Relaxed structures from a DFT study of the aqueous equilibrium [ReO3(OH)(H2O)] + H4SiO4 ⇌ [ReO3(H3SiO4)(H2O)2]; ligand, in any protonation state: silicate

They can include metastable forms and fragments. Learned potentials proposed many of the starting structures.

A dissolved species (7 H, 9 O, 1 Re and 1 Si atoms, singlet), relaxed in B3LYP-D4 in a continuum of water:
18
pbc="F F F"
Re 1.184 1.021 1.124
O 0.116 -0.558 0.677
Si -1.237 -1.271 0.166
O -2.386 -1.401 1.317
O -1.713 -0.321 -1.096
O -1.003 -2.826 -0.265
O 2.268 0.197 2.169
O 2.124 2.368 0.585
O 0.048 1.732 2.193
O 2.303 0.049 -0.664
O -0.123 1.79 -0.627
H -2.566 -0.454 -1.536
H -0.352 -3.03 -0.953
H -2.701 -0.6 1.761
H 1.815 -0.651 -1.129
H 2.592 0.677 -1.347
H -0.765 1.14 -1.003
H 0.397 2.137 -1.37

A dissolved species (3 H, 7 O, 1 Re and 1 Si atoms, singlet), relaxed in B3LYP-D4 in a continuum of water:
12
pbc="F F F"
Re -1.146 1.662 1.15
O -0.148 0.502 0.145
Si 0.535 -0.839 -0.543
O -0.597 -1.732 -1.286
O 1.655 -0.188 -1.525
O 1.111 -1.831 0.603
O -0.726 3.275 0.77
O -0.868 1.402 2.817
O -2.813 1.442 0.838
H -1.063 -1.379 -2.059
H 2.209 -0.766 -2.072
H 1.85 -1.549 1.163

A dissolved species (7 H, 9 O, 1 Re and 1 Si atoms, singlet), relaxed in B3LYP-D4 in a continuum of water:
18
pbc="F F F"
Re -1.338 -1.236 0.607
O -0.682 0.544 0.125
Si 0.089 1.558 -0.864
O 1.43 0.706 -1.311
O -0.808 2.027 -2.144
O 0.453 2.978 -0.151
O -2.118 -1.571 -0.883
O -2.608 -0.676 1.616
O -1.005 -2.807 1.247
O 0.666 -1.721 -0.449
O 0.152 -0.678 2.296
H 2.034 1.035 -1.993
H -1.187 1.345 -2.719
H 1.01 2.974 0.642
H 1.156 -0.945 -0.815
H 1.289 -2.204 0.119
H 0.733 0.075 2.097
H 0.734 -1.403 2.581

A dissolved species (3 H, 7 O, 1 Re and 1 Si atoms, singlet), relaxed in B3LYP-D4 in a continuum of water:
12
pbc="F F F"
Re -0.4 1.705 1.657
O -0.114 0.327 0.485
Si 0.2 -0.715 -0.752
O 1.247 -1.868 -0.285
O 0.917 0.198 -1.885
O -1.267 -1.296 -1.142
O 1.02 2.028 2.552
O -1.651 1.296 2.749
O -0.846 3.129 0.824
H 0.945 -2.596 0.281
H 1.302 -0.212 -2.675
H -1.353 -1.995 -1.808

A dissolved species with 12 outer waters (27 H, 19 O, 1 Re and 1 Si atoms, singlet), relaxed in B3LYP-D4 in a continuum of water:
48
pbc="F F F"
Re -1.396 2.314 1.953
O -0.909 1.737 0.234
Si -0.426 0.653 -0.891
O 0.221 -0.658 -0.16
O 0.719 1.345 -1.813
O -1.754 0.265 -1.761
O -0.416 3.73 1.957
O -0.83 1.456 3.325
O -2.969 2.954 2.201
H -0.314 -1.109 0.571
H 0.869 0.969 -2.732
H -1.637 -0.405 -2.487
O -1.053 -1.555 -3.619
H -0.657 -2.248 -3.034
H -1.667 -2.01 -4.216
O 3.406 1.703 2.422
H 4.366 1.77 2.312
H 3.038 2.511 1.974
O 2.476 -0.727 1.558
H 2.786 0.176 1.817
H 1.784 -0.591 0.879
O -2.666 0.386 1.777
H -2.169 -0.471 1.795
H -3.281 0.353 0.995
O 2.159 3.657 -1.461
H 1.657 2.821 -1.603
H 3.021 3.505 -1.877
O 0.952 0.257 -4.217
H 0.28 -0.463 -4.166
H 1.799 -0.193 -4.364
O 2.342 3.912 1.267
H 2.303 3.824 0.283
H 1.407 3.912 1.549
O -1.517 -4.122 0.318
H -0.904 -3.871 -0.413
H -1.145 -4.934 0.694
O 0.92 -1.807 3.506
H 1.56 -1.425 2.847
H 1.299 -2.66 3.766
O 0.138 -3.036 -1.652
H 0.987 -3.465 -1.841
H 0.357 -2.225 -1.142
O -1.132 -1.829 1.741
H -0.444 -1.936 2.448
H -1.309 -2.72 1.349
O -4.17 0.383 -0.453
H -3.39 0.292 -1.048
H -4.689 -0.425 -0.587

A dissolved species with 12 outer waters (27 H, 19 O, 1 Re and 1 Si atoms, singlet), relaxed in B3LYP-D4 in a continuum of water:
48
pbc="F F F"
Re -3.327 1.477 2.152
O -2.994 0.063 1.037
Si -2.035 -0.856 0.023
O -0.718 -1.339 0.853
O -1.593 0.106 -1.198
O -2.992 -2.08 -0.417
O -1.898 1.955 2.957
O -4.496 1.026 3.319
O -3.924 2.808 1.26
H -0.704 -2.26 1.272
H -0.626 0.354 -1.351
H -2.561 -2.82 -0.938
O 0.892 0.807 -1.59
H 1.363 -0.035 -1.403
H 1.054 1.378 -0.791
O 1.721 -1.65 -0.528
H 2.432 -1.371 0.095
H 0.893 -1.49 -0.025
O -0.062 2.572 -3.515
H 0.41 1.928 -2.941
H 0.555 3.311 -3.624
O -1.744 -4.016 -1.733
H -1.659 -3.824 -2.679
H -0.817 -4.101 -1.4
O -2.123 2.863 -1.636
H -2.139 1.916 -1.387
H -1.447 2.887 -2.351
O 1.23 2.324 0.621
H 1.039 1.679 1.345
H 0.506 2.998 0.621
O 3.453 -0.534 1.304
H 4.23 -0.928 1.727
H 3.745 0.342 0.944
O 3.928 1.973 0.326
H 2.981 2.246 0.377
H 4.139 1.972 -0.62
O -0.567 -3.786 1.734
H -0.009 -3.881 2.521
H -0.021 -4.117 0.981
O 0.988 0.268 2.426
H 0.348 -0.293 1.942
H 1.865 -0.086 2.165
O -0.845 4.089 0.447
H -0.577 4.966 0.137
H -1.342 3.687 -0.312
O 0.774 -4.223 -0.618
H 1.285 -3.377 -0.656
H 1.387 -4.929 -0.872

A dissolved species with 12 outer waters (31 H, 21 O, 1 Re and 1 Si atoms, singlet), relaxed in B3LYP-D4 in a continuum of water:
54
pbc="F F F"
Re 1.125 1.622 1.992
O 0.003 0.024 2.141
Si -1.041 -1.063 1.56
O -2.404 -1.119 2.443
O -1.366 -0.595 0.003
O -0.457 -2.591 1.575
O 2.286 1.079 3.138
O 2.019 2.814 1.097
O 0.074 2.606 2.931
O 2.058 0.277 0.461
O -0.336 1.871 0.263
H -1.161 -1.219 -0.75
H 0.358 -2.702 1.025
H -2.752 -0.266 2.843
H 1.775 -0.657 0.266
H 2.345 0.656 -0.412
H -0.678 1.011 -0.084
H -0.086 2.443 -0.522
O -0.814 -2.428 -1.845
H -1.419 -3.101 -1.438
H -1.107 -2.308 -2.761
O 2.956 1.102 -1.935
H 2.321 0.946 -2.651
H 3.041 2.083 -1.86
O 5.076 -0.651 -1.741
H 4.355 0.009 -1.874
H 5.546 -0.687 -2.588
O 1.496 -2.259 -0.237
H 0.903 -2.354 -1.01
H 2.388 -2.606 -0.506
O -4.365 -2.268 0.721
H -4.432 -1.477 0.149
H -3.803 -1.946 1.457
O -3.015 2.516 1.056
H -2.062 2.433 0.845
H -3.44 1.854 0.466
O -3.229 1.193 3.415
H -4.16 1.191 3.684
H -3.194 1.75 2.591
O -3.917 0.329 -0.512
H -2.991 0.002 -0.432
H -4.046 0.504 -1.457
O 3.97 -3.037 -0.99
H 4.502 -3.377 -0.255
H 4.41 -2.19 -1.259
O -2.35 -4.004 -0.226
H -3.128 -3.446 0.014
H -1.709 -3.813 0.485
O 2.874 3.737 -1.315
H 3.51 4.466 -1.352
H 2.706 3.547 -0.364
O 0.182 3.446 -1.806
H 0.037 2.993 -2.651
H 1.143 3.661 -1.787

A dissolved species with 12 outer waters (31 H, 21 O, 1 Re and 1 Si atoms, singlet), relaxed in B3LYP-D4 in a continuum of water:
54
pbc="F F F"
Re 2.386 0.458 1.172
O 1.265 -1.116 0.851
Si -0.258 -1.68 0.853
O -0.902 -1.632 2.352
O -1.117 -0.71 -0.16
O -0.315 -3.248 0.403
O 3.786 -0.41 1.655
O 3.021 2.005 0.69
O 1.608 0.85 2.652
O 2.903 -0.016 -0.96
O 0.549 1.367 0.036
H -1.513 -1.072 -1.002
H -0.129 -3.451 -0.552
H -1.086 -0.738 2.766
H 2.673 -0.918 -1.328
H 2.563 0.666 -1.591
H -0.138 0.692 -0.204
H 0.864 1.755 -0.825
O -2.143 -1.833 -2.348
H -2.431 -1.288 -3.096
H -2.943 -2.345 -2.039
O -3.148 -3.088 3.098
H -2.359 -2.543 2.868
H -3.887 -2.461 3.109
O -4.148 -3.303 -1.358
H -4.864 -2.76 -0.995
H -3.721 -3.733 -0.568
O 1.668 5.89 -0.243
H 1.664 5.314 0.566
H 0.735 5.989 -0.486
O 0.001 -3.488 -2.251
H -0.124 -4.339 -2.698
H -0.787 -2.931 -2.475
O -0.698 2.872 1.966
H -1.438 3.389 1.613
H -0.322 2.388 1.192
O 2.517 -2.422 -1.99
H 2.968 -2.471 -2.846
H 1.612 -2.779 -2.152
O -2.841 -4.479 0.711
H -1.928 -4.147 0.572
H -3.095 -4.059 1.566
O -1.485 0.696 3.486
H -1.238 1.494 2.957
H -2.446 0.755 3.6
O 3.015 4.398 -2.086
H 3.065 4.911 -2.907
H 2.518 4.973 -1.448
O 1.786 4.236 1.922
H 2.284 3.492 1.524
H 0.887 3.865 2.055
O 1.722 2.062 -2.262
H 1.247 2.004 -3.104
H 2.196 2.941 -2.259
